Relaxed structures from a DFT study of an adlayer of atomic P on Ir(111)

They can include metastable forms and reference structures, such as a clean host or a free molecule. Learned potentials proposed many of the starting structures, and made any amorphous part.

A slab (Ir96P17), relaxed in rev-vdW-DF2 with the first 64 atoms held:
113
Lattice="10.9144 0 0 -5.4572 9.4522 0 0 0 27.5" pbc="T T F"
Ir 1.364 0.788 6
Ir 4.093 0.788 6
Ir 6.822 0.788 6
Ir 9.55 0.788 6
Ir 0 3.151 6
Ir 2.729 3.151 6
Ir 5.457 3.151 6
Ir 8.186 3.151 6
Ir -1.364 5.514 6
Ir 1.364 5.514 6
Ir 4.093 5.514 6
Ir 6.822 5.514 6
Ir -2.729 7.877 6
Ir 0 7.877 6
Ir 2.729 7.877 6
Ir 5.457 7.877 6
Ir 0 0 8.228
Ir 2.729 0 8.228
Ir 5.457 0 8.228
Ir 8.186 0 8.228
Ir -1.364 2.363 8.228
Ir 1.364 2.363 8.228
Ir 4.093 2.363 8.228
Ir 6.822 2.363 8.228
Ir -2.729 4.726 8.228
Ir 0 4.726 8.228
Ir 2.729 4.726 8.228
Ir 5.457 4.726 8.228
Ir -4.093 7.089 8.228
Ir -1.364 7.089 8.228
Ir 1.364 7.089 8.228
Ir 4.093 7.089 8.228
Ir 0 1.575 10.456
Ir 2.729 1.575 10.456
Ir 5.457 1.575 10.456
Ir 8.186 1.575 10.456
Ir -1.364 3.938 10.456
Ir 1.364 3.938 10.456
Ir 4.093 3.938 10.456
Ir 6.822 3.938 10.456
Ir -2.729 6.301 10.456
Ir 0 6.301 10.456
Ir 2.729 6.301 10.456
Ir 5.457 6.301 10.456
Ir -4.093 8.665 10.456
Ir -1.364 8.665 10.456
Ir 1.364 8.665 10.456
Ir 4.093 8.665 10.456
Ir 1.364 0.788 12.684
Ir 4.093 0.788 12.684
Ir 6.822 0.788 12.684
Ir 9.55 0.788 12.684
Ir 0 3.151 12.684
Ir 2.729 3.151 12.684
Ir 5.457 3.151 12.684
Ir 8.186 3.151 12.684
Ir -1.364 5.514 12.684
Ir 1.364 5.514 12.684
Ir 4.093 5.514 12.684
Ir 6.822 5.514 12.684
Ir -2.729 7.877 12.684
Ir 0 7.877 12.684
Ir 2.729 7.877 12.684
Ir 5.457 7.877 12.684
Ir 0.011 0.016 14.889
Ir 8.185 0.006 14.891
Ir 1.372 2.357 14.906
Ir 4.1 2.353 14.912
Ir 6.815 2.361 14.93
Ir 9.547 2.359 14.9
Ir 0 4.741 14.905
Ir 2.745 4.742 14.868
Ir 5.46 4.744 14.889
Ir 8.171 4.736 14.876
Ir -1.364 7.097 14.912
Ir 1.363 7.083 14.897
Ir 4.107 7.072 14.896
Ir 6.815 7.074 14.907
Ir -2.724 9.451 14.895
Ir -0.008 9.451 14.914
Ir 4.134 8.663 17.025
Ir 1.369 3.928 17.109
Ir 4.107 3.923 17.11
Ir -2.741 6.273 17.113
Ir -4.108 8.62 17.075
Ir 8.213 1.531 17.208
Ir 2.732 1.594 17.194
Ir -1.344 3.917 17.16
Ir 6.83 3.92 17.183
Ir -0.034 6.306 17.203
Ir 2.809 6.309 17.184
Ir 1.408 8.641 17.162
Ir 5.445 1.558 17.337
Ir -1.35 8.622 17.268
Ir -0.01 1.508 17.381
Ir 5.522 6.714 18.525
P 0.076 3.338 18.93
P 2.701 4.671 18.858
P -2.956 9.311 18.942
P 8.223 3.747 19.045
P 5.45 4.277 18.979
P 2.091 7.453 19.095
P 6.218 0.22 19.179
P 4.159 8.35 19.305
P -2.449 5.955 19.35
P 8.304 1.553 19.589
P 2.768 1.984 19.565
P -0.222 6.281 19.561
P -0.402 1.009 19.668
P 4.995 2.114 19.651
P -1.002 8.382 19.709
P -4.023 7 20.446
P 5.244 5.548 20.73

A slab (Ir96P18), relaxed in rev-vdW-DF2 with the first 64 atoms held:
114
Lattice="10.9144 0 0 -5.4572 9.4522 0 0 0 27.5" pbc="T T F"
Ir 1.364 0.788 6
Ir 4.093 0.788 6
Ir 6.822 0.788 6
Ir 9.55 0.788 6
Ir 0 3.151 6
Ir 2.729 3.151 6
Ir 5.457 3.151 6
Ir 8.186 3.151 6
Ir -1.364 5.514 6
Ir 1.364 5.514 6
Ir 4.093 5.514 6
Ir 6.822 5.514 6
Ir -2.729 7.877 6
Ir 0 7.877 6
Ir 2.729 7.877 6
Ir 5.457 7.877 6
Ir 0 0 8.228
Ir 2.729 0 8.228
Ir 5.457 0 8.228
Ir 8.186 0 8.228
Ir -1.364 2.363 8.228
Ir 1.364 2.363 8.228
Ir 4.093 2.363 8.228
Ir 6.822 2.363 8.228
Ir -2.729 4.726 8.228
Ir 0 4.726 8.228
Ir 2.729 4.726 8.228
Ir 5.457 4.726 8.228
Ir -4.093 7.089 8.228
Ir -1.364 7.089 8.228
Ir 1.364 7.089 8.228
Ir 4.093 7.089 8.228
Ir 0 1.575 10.456
Ir 2.729 1.575 10.456
Ir 5.457 1.575 10.456
Ir 8.186 1.575 10.456
Ir -1.364 3.938 10.456
Ir 1.364 3.938 10.456
Ir 4.093 3.938 10.456
Ir 6.822 3.938 10.456
Ir -2.729 6.301 10.456
Ir 0 6.301 10.456
Ir 2.729 6.301 10.456
Ir 5.457 6.301 10.456
Ir -4.093 8.665 10.456
Ir -1.364 8.665 10.456
Ir 1.364 8.665 10.456
Ir 4.093 8.665 10.456
Ir 1.364 0.788 12.684
Ir 4.093 0.788 12.684
Ir 6.822 0.788 12.684
Ir 9.55 0.788 12.684
Ir 0 3.151 12.684
Ir 2.729 3.151 12.684
Ir 5.457 3.151 12.684
Ir 8.186 3.151 12.684
Ir -1.364 5.514 12.684
Ir 1.364 5.514 12.684
Ir 4.093 5.514 12.684
Ir 6.822 5.514 12.684
Ir -2.729 7.877 12.684
Ir 0 7.877 12.684
Ir 2.729 7.877 12.684
Ir 5.457 7.877 12.684
Ir 2.743 0.003 14.908
Ir 8.194 0.004 14.905
Ir 9.538 2.347 14.884
Ir 1.38 2.356 14.91
Ir 4.09 2.352 14.9
Ir 6.83 2.365 14.914
Ir 0.015 4.729 14.908
Ir 2.733 4.723 14.897
Ir 5.465 4.73 14.905
Ir 8.176 4.718 14.865
Ir -1.348 7.082 14.91
Ir 1.362 7.078 14.9
Ir 4.101 7.091 14.914
Ir 6.809 7.074 14.884
Ir 0.004 9.449 14.897
Ir 5.448 9.444 14.865
Ir 0.026 1.569 17.135
Ir -1.331 3.923 17.099
Ir 4.11 3.918 17.079
Ir -2.703 6.295 17.135
Ir -4.06 8.649 17.099
Ir 1.382 8.644 17.079
Ir 5.488 1.556 17.181
Ir 1.431 3.908 17.204
Ir 6.804 3.936 17.169
Ir 2.76 6.282 17.181
Ir -1.298 8.634 17.204
Ir 4.076 8.662 17.168
Ir 2.754 1.548 17.3
Ir 8.211 1.566 17.302
Ir 0.025 6.274 17.3
Ir 5.483 6.292 17.302
P 0.355 0.114 18.934
P -2.374 4.84 18.934
P -0.337 3.011 18.96
P -3.066 7.737 18.96
P 4.256 1.49 19.248
P 1.527 6.216 19.248
P 6.702 1.559 19.258
P 3.974 6.285 19.258
P 4.12 3.886 19.39
P 1.391 8.612 19.39
P 8.875 1.588 19.649
P 1.76 3.768 19.584
P 6.475 4.001 19.555
P 6.146 6.314 19.649
P -0.969 8.494 19.584
P 3.746 8.727 19.555
P 2.095 1.464 19.672
P -0.634 6.191 19.672

A slab (Ir96P18), relaxed in rev-vdW-DF2 with the first 64 atoms held:
114
Lattice="10.9144 0 0 -5.4572 9.4522 0 0 0 27.5" pbc="T T F"
Ir 1.364 0.788 6
Ir 4.093 0.788 6
Ir 6.822 0.788 6
Ir 9.55 0.788 6
Ir 0 3.151 6
Ir 2.729 3.151 6
Ir 5.457 3.151 6
Ir 8.186 3.151 6
Ir -1.364 5.514 6
Ir 1.364 5.514 6
Ir 4.093 5.514 6
Ir 6.822 5.514 6
Ir -2.729 7.877 6
Ir 0 7.877 6
Ir 2.729 7.877 6
Ir 5.457 7.877 6
Ir 0 0 8.228
Ir 2.729 0 8.228
Ir 5.457 0 8.228
Ir 8.186 0 8.228
Ir -1.364 2.363 8.228
Ir 1.364 2.363 8.228
Ir 4.093 2.363 8.228
Ir 6.822 2.363 8.228
Ir -2.729 4.726 8.228
Ir 0 4.726 8.228
Ir 2.729 4.726 8.228
Ir 5.457 4.726 8.228
Ir -4.093 7.089 8.228
Ir -1.364 7.089 8.228
Ir 1.364 7.089 8.228
Ir 4.093 7.089 8.228
Ir 0 1.575 10.456
Ir 2.729 1.575 10.456
Ir 5.457 1.575 10.456
Ir 8.186 1.575 10.456
Ir -1.364 3.938 10.456
Ir 1.364 3.938 10.456
Ir 4.093 3.938 10.456
Ir 6.822 3.938 10.456
Ir -2.729 6.301 10.456
Ir 0 6.301 10.456
Ir 2.729 6.301 10.456
Ir 5.457 6.301 10.456
Ir -4.093 8.665 10.456
Ir -1.364 8.665 10.456
Ir 1.364 8.665 10.456
Ir 4.093 8.665 10.456
Ir 1.364 0.788 12.684
Ir 4.093 0.788 12.684
Ir 6.822 0.788 12.684
Ir 9.55 0.788 12.684
Ir 0 3.151 12.684
Ir 2.729 3.151 12.684
Ir 5.457 3.151 12.684
Ir 8.186 3.151 12.684
Ir -1.364 5.514 12.684
Ir 1.364 5.514 12.684
Ir 4.093 5.514 12.684
Ir 6.822 5.514 12.684
Ir -2.729 7.877 12.684
Ir 0 7.877 12.684
Ir 2.729 7.877 12.684
Ir 5.457 7.877 12.684
Ir 8.195 0 14.903
Ir 1.38 2.35 14.89
Ir 4.097 2.348 14.904
Ir 6.831 2.369 14.916
Ir 9.538 2.358 14.888
Ir 0.004 4.726 14.909
Ir 2.737 4.719 14.886
Ir 5.469 4.723 14.912
Ir 8.189 4.715 14.895
Ir -1.347 7.078 14.908
Ir 1.36 7.076 14.899
Ir 4.1 7.084 14.915
Ir 6.811 7.073 14.882
Ir -2.713 9.448 14.905
Ir 0.003 9.447 14.9
Ir 5.444 9.446 14.87
Ir 0.023 1.558 17.068
Ir 1.405 3.887 17.086
Ir 4.115 3.907 17.097
Ir -2.719 6.313 17.12
Ir 1.376 8.634 17.069
Ir -4.087 8.653 17.106
Ir 5.506 1.553 17.193
Ir -1.288 3.897 17.172
Ir 6.805 3.93 17.218
Ir 2.735 6.267 17.177
Ir -1.307 8.627 17.223
Ir 4.062 8.637 17.212
Ir 2.743 1.542 17.284
Ir 8.217 1.558 17.275
Ir 0.016 6.267 17.32
Ir 5.469 6.281 17.263
P 0.194 0.154 18.939
P -3.075 7.778 18.948
P -2.46 4.893 18.967
P 6.858 1.514 19.246
P 4.212 1.551 19.213
P 3.897 6.275 19.224
P 1.475 6.112 19.283
P 9.177 1.544 19.426
P 1.634 3.726 19.376
P 4.042 3.843 19.424
P 1.404 8.667 19.371
P -0.759 3.514 19.479
P 2.011 1.475 19.596
P 6.422 4.082 19.619
P 6.072 6.337 19.608
P -0.961 8.539 19.603
P -0.679 6.258 19.678
P 3.718 8.478 19.654
